Relaxed structures: Ba2CdPoO6

In Ba2CdPoO6, one O atom in 24 was replaced by N, F or Cl. All runs used one cell of 40 atoms, in which the atoms and the lattice relaxed.

Ba2CdPoO6 (Fm-3m), relaxed in HSE06:
{"group": "Fm-3m", "cell": {"a": 8.528}, "sites": [["Ba", "8c", 0.25, 0.25, 0.25], ["Cd", "4a", 0, 0, 0], ["O", "24e", 0, 0, 0.2631], ["Po", "4b", 0, 0, 0.5]]}

Ba2CdPoO6 (Fm-3m), relaxed in r2SCAN0:
{"group": "Fm-3m", "cell": {"a": 8.48}, "sites": [["Ba", "8c", 0.25, 0.25, 0.25], ["Cd", "4a", 0, 0, 0], ["O", "24e", 0, 0, 0.2633], ["Po", "4b", 0, 0, 0.5]]}

N substituting for O in Ba2CdPoO6 (Fm-3m), 1 in 24, spin-polarized, relaxed in r2SCAN:
{"group": "P4mm", "cell": {"a": 8.561, "c": 8.556}, "sites": [["Ba", "4d", 0.2469, 0.2469, 0.2495], ["Ba", "4d", 0.2491, 0.2491, 0.7504], ["Cd", "1a", 0, 0, 0.9994], ["Cd", "1b", 0.5, 0.5, 0.998], ["Cd", "2c", 0, 0.5, 0.5002], ["N", "1b", 0.5, 0.5, 0.2572], ["O", "1a", 0, 0, 0.2612], ["O", "1a", 0, 0, 0.7389], ["O", "1b", 0.5, 0.5, 0.74], ["O", "2c", 0, 0.5, 0.2385], ["O", "2c", 0, 0.5, 0.7614], ["O", "4e", 0, 0.2382, 0.4997], ["O", "4e", 0, 0.261, 0.0006], ["O", "4f", 0.238, 0.5, 0.9989], ["O", "4f", 0.2603, 0.5, 0.5013], ["Po", "1a", 0, 0, 0.5005], ["Po", "1b", 0.5, 0.5, 0.5033], ["Po", "2c", 0, 0.5, 0]]}

N substituting for O in Ba2CdPoO6 (Fm-3m), 1 in 24, spin-polarized, relaxed in PBEsol:
{"group": "P4mm", "cell": {"a": 8.523, "c": 8.511}, "sites": [["Ba", "4d", 0.2473, 0.2473, 0.2496], ["Ba", "4d", 0.2487, 0.2487, 0.7505], ["Cd", "1a", 0, 0, 0.9999], ["Cd", "1b", 0.5, 0.5, 0.9989], ["Cd", "2c", 0, 0.5, 0.5003], ["N", "1b", 0.5, 0.5, 0.2557], ["O", "1a", 0, 0, 0.2596], ["O", "1a", 0, 0, 0.7411], ["O", "1b", 0.5, 0.5, 0.7414], ["O", "2c", 0, 0.5, 0.2403], ["O", "2c", 0, 0.5, 0.7595], ["O", "4e", 0, 0.24, 0.5002], ["O", "4e", 0, 0.2594, 0.0003], ["O", "4f", 0.2399, 0.5, 0.9991], ["O", "4f", 0.2585, 0.5, 0.5003], ["Po", "1a", 0, 0, 0.5007], ["Po", "1b", 0.5, 0.5, 0.5026], ["Po", "2c", 0, 0.5, 0.0001]]}

N substituting for O in Ba2CdPoO6 (Fm-3m), 1 in 24, spin-polarized, relaxed in r2SCAN+rVV10:
{"group": "P4mm", "cell": {"a": 8.525, "c": 8.521}, "sites": [["Ba", "4d", 0.2469, 0.2469, 0.2495], ["Ba", "4d", 0.2493, 0.2493, 0.7503], ["Cd", "1a", 0, 0, 0.9993], ["Cd", "1b", 0.5, 0.5, 0.9982], ["Cd", "2c", 0, 0.5, 0.5001], ["N", "1b", 0.5, 0.5, 0.2571], ["O", "1a", 0, 0, 0.2608], ["O", "1a", 0, 0, 0.7393], ["O", "1b", 0.5, 0.5, 0.7406], ["O", "2c", 0, 0.5, 0.2388], ["O", "2c", 0, 0.5, 0.7608], ["O", "4e", 0, 0.2387, 0.4993], ["O", "4e", 0, 0.2606, 0.0007], ["O", "4f", 0.2385, 0.5, 0.9988], ["O", "4f", 0.2599, 0.5, 0.5018], ["Po", "1a", 0, 0, 0.5005], ["Po", "1b", 0.5, 0.5, 0.5033], ["Po", "2c", 0, 0.5, 0.9998]]}

F substituting for O in Ba2CdPoO6 (Fm-3m), 1 in 24, relaxed in r2SCAN:
{"group": "P4mm", "cell": {"a": 8.556, "c": 8.623}, "sites": [["Ba", "4d", 0.2446, 0.2446, 0.7555], ["Ba", "4d", 0.2464, 0.2464, 0.2513], ["Cd", "1a", 0, 0, 0.0034], ["Cd", "1b", 0.5, 0.5, 0.9899], ["Cd", "2c", 0, 0.5, 0.5009], ["F", "1b", 0.5, 0.5, 0.2482], ["O", "1a", 0, 0, 0.2632], ["O", "1a", 0, 0, 0.7425], ["O", "1b", 0.5, 0.5, 0.7402], ["O", "2c", 0, 0.5, 0.2396], ["O", "2c", 0, 0.5, 0.7621], ["O", "4e", 0, 0.2399, 0.5036], ["O", "4e", 0, 0.2597, 0.999], ["O", "4f", 0.2404, 0.5, 0.003], ["O", "4f", 0.2618, 0.5, 0.4856], ["Po", "1a", 0, 0, 0.5029], ["Po", "1b", 0.5, 0.5, 0.5094], ["Po", "2c", 0, 0.5, 0.0016]]}

F substituting for O in Ba2CdPoO6 (Fm-3m), 1 in 24, relaxed in PBEsol:
{"group": "P4mm", "cell": {"a": 8.515, "c": 8.587}, "sites": [["Ba", "4d", 0.2434, 0.2434, 0.7573], ["Ba", "4d", 0.2467, 0.2467, 0.2524], ["Cd", "1a", 0, 0, 0.0051], ["Cd", "1b", 0.5, 0.5, 0.9887], ["Cd", "2c", 0, 0.5, 0.5014], ["F", "1b", 0.5, 0.5, 0.2467], ["O", "1a", 0, 0, 0.263], ["O", "1a", 0, 0, 0.7452], ["O", "1b", 0.5, 0.5, 0.7396], ["O", "2c", 0, 0.5, 0.2416], ["O", "2c", 0, 0.5, 0.7605], ["O", "4e", 0, 0.2417, 0.5055], ["O", "4e", 0, 0.2579, 0.9979], ["O", "4f", 0.2422, 0.5, 0.0034], ["O", "4f", 0.2606, 0.5, 0.4809], ["Po", "1a", 0, 0, 0.504], ["Po", "1b", 0.5, 0.5, 0.5075], ["Po", "2c", 0, 0.5, 0.0018]]}

F substituting for O in Ba2CdPoO6 (Fm-3m), 1 in 24, relaxed in r2SCAN+rVV10:
{"group": "P4mm", "cell": {"a": 8.522, "c": 8.586}, "sites": [["Ba", "4d", 0.2449, 0.2449, 0.7552], ["Ba", "4d", 0.2464, 0.2464, 0.2512], ["Cd", "1a", 0, 0, 0.0032], ["Cd", "1b", 0.5, 0.5, 0.9904], ["Cd", "2c", 0, 0.5, 0.501], ["F", "1b", 0.5, 0.5, 0.2483], ["O", "1a", 0, 0, 0.2627], ["O", "1a", 0, 0, 0.7428], ["O", "1b", 0.5, 0.5, 0.7406], ["O", "2c", 0, 0.5, 0.2401], ["O", "2c", 0, 0.5, 0.7616], ["O", "4e", 0, 0.2403, 0.5035], ["O", "4e", 0, 0.2593, 0.9989], ["O", "4f", 0.2408, 0.5, 0.0033], ["O", "4f", 0.2613, 0.5, 0.4857], ["Po", "1a", 0, 0, 0.5028], ["Po", "1b", 0.5, 0.5, 0.5093], ["Po", "2c", 0, 0.5, 0.0016]]}

F substituting for O in Ba2CdPoO6 (Fm-3m), 1 in 24, relaxed in HSE06:
{"group": "P4mm", "cell": {"a": 8.544, "c": 8.624}, "sites": [["Ba", "4d", 0.2438, 0.2438, 0.7566], ["Ba", "4d", 0.2466, 0.2466, 0.2522], ["Cd", "1a", 0, 0, 0.0043], ["Cd", "1b", 0.5, 0.5, 0.9886], ["Cd", "2c", 0, 0.5, 0.5012], ["F", "1b", 0.5, 0.5, 0.2473], ["O", "1a", 0, 0, 0.2653], ["O", "1a", 0, 0, 0.7412], ["O", "1b", 0.5, 0.5, 0.7385], ["O", "2c", 0, 0.5, 0.2369], ["O", "2c", 0, 0.5, 0.7649], ["O", "4e", 0, 0.2383, 0.5041], ["O", "4e", 0, 0.2615, 0.9985], ["O", "4f", 0.2383, 0.5, 0.0024], ["O", "4f", 0.2625, 0.5, 0.4847], ["Po", "1a", 0, 0, 0.5031], ["Po", "1b", 0.5, 0.5, 0.509], ["Po", "2c", 0, 0.5, 0.0015]]}

Cl substituting for O in Ba2CdPoO6 (Fm-3m), 1 in 24, relaxed in r2SCAN:
{"group": "P4mm", "cell": {"a": 8.556, "c": 8.849}, "sites": [["Ba", "4d", 0.2372, 0.2372, 0.2482], ["Ba", "4d", 0.2456, 0.2456, 0.7532], ["Cd", "1a", 0, 0, 0.9965], ["Cd", "1b", 0.5, 0.5, 0.9749], ["Cd", "2c", 0, 0.5, 0.5011], ["Cl", "1b", 0.5, 0.5, 0.2402], ["O", "1a", 0, 0, 0.2625], ["O", "1a", 0, 0, 0.7357], ["O", "1b", 0.5, 0.5, 0.7457], ["O", "2c", 0, 0.5, 0.2347], ["O", "2c", 0, 0.5, 0.7648], ["O", "4e", 0, 0.2399, 0.4962], ["O", "4e", 0, 0.2586, 0.0028], ["O", "4f", 0.2385, 0.5, 0.9949], ["O", "4f", 0.2602, 0.5, 0.5093], ["Po", "1a", 0, 0, 0.5008], ["Po", "1b", 0.5, 0.5, 0.5255], ["Po", "2c", 0, 0.5, 0.9992]]}

Cl substituting for O in Ba2CdPoO6 (Fm-3m), 1 in 24, relaxed in PBEsol:
{"group": "P4mm", "cell": {"a": 8.515, "c": 8.806}, "sites": [["Ba", "4d", 0.2362, 0.2362, 0.2484], ["Ba", "4d", 0.2464, 0.2464, 0.7537], ["Cd", "1a", 0, 0, 0.9958], ["Cd", "1b", 0.5, 0.5, 0.9762], ["Cd", "2c", 0, 0.5, 0.5011], ["Cl", "1b", 0.5, 0.5, 0.2405], ["O", "1a", 0, 0, 0.2603], ["O", "1a", 0, 0, 0.7368], ["O", "1b", 0.5, 0.5, 0.7474], ["O", "2c", 0, 0.5, 0.2367], ["O", "2c", 0, 0.5, 0.7628], ["O", "4e", 0, 0.2417, 0.4937], ["O", "4e", 0, 0.257, 0.004], ["O", "4f", 0.2403, 0.5, 0.9936], ["O", "4f", 0.2588, 0.5, 0.5108], ["Po", "1a", 0, 0, 0.5005], ["Po", "1b", 0.5, 0.5, 0.5256], ["Po", "2c", 0, 0.5, 0.9993]]}

Cl substituting for O in Ba2CdPoO6 (Fm-3m), 1 in 24, relaxed in r2SCAN+rVV10:
{"group": "P4mm", "cell": {"a": 8.523, "c": 8.808}, "sites": [["Ba", "4d", 0.2376, 0.2376, 0.2483], ["Ba", "4d", 0.2455, 0.2455, 0.7529], ["Cd", "1a", 0, 0, 0.9969], ["Cd", "1b", 0.5, 0.5, 0.9746], ["Cd", "2c", 0, 0.5, 0.501], ["Cl", "1b", 0.5, 0.5, 0.2397], ["O", "1a", 0, 0, 0.2621], ["O", "1a", 0, 0, 0.7366], ["O", "1b", 0.5, 0.5, 0.7454], ["O", "2c", 0, 0.5, 0.2355], ["O", "2c", 0, 0.5, 0.7642], ["O", "4e", 0, 0.2403, 0.4967], ["O", "4e", 0, 0.2582, 0.0027], ["O", "4f", 0.239, 0.5, 0.9954], ["O", "4f", 0.2598, 0.5, 0.5085], ["Po", "1a", 0, 0, 0.501], ["Po", "1b", 0.5, 0.5, 0.5248], ["Po", "2c", 0, 0.5, 0.9993]]}

Cl substituting for O in Ba2CdPoO6 (Fm-3m), 1 in 24, relaxed in HSE06:
{"group": "P4mm", "cell": {"a": 8.541, "c": 8.861}, "sites": [["Ba", "4d", 0.2363, 0.2363, 0.2474], ["Ba", "4d", 0.2461, 0.2461, 0.7533], ["Cd", "1a", 0, 0, 0.995], ["Cd", "1b", 0.5, 0.5, 0.9755], ["Cd", "2c", 0, 0.5, 0.5014], ["Cl", "1b", 0.5, 0.5, 0.2414], ["O", "1a", 0, 0, 0.2634], ["O", "1a", 0, 0, 0.7327], ["O", "1b", 0.5, 0.5, 0.746], ["O", "2c", 0, 0.5, 0.2316], ["O", "2c", 0, 0.5, 0.7675], ["O", "4e", 0, 0.2381, 0.4946], ["O", "4e", 0, 0.26, 0.0032], ["O", "4f", 0.2366, 0.5, 0.9946], ["O", "4f", 0.261, 0.5, 0.5119], ["Po", "1a", 0, 0, 0.4999], ["Po", "1b", 0.5, 0.5, 0.527], ["Po", "2c", 0, 0.5, 0.999]]}
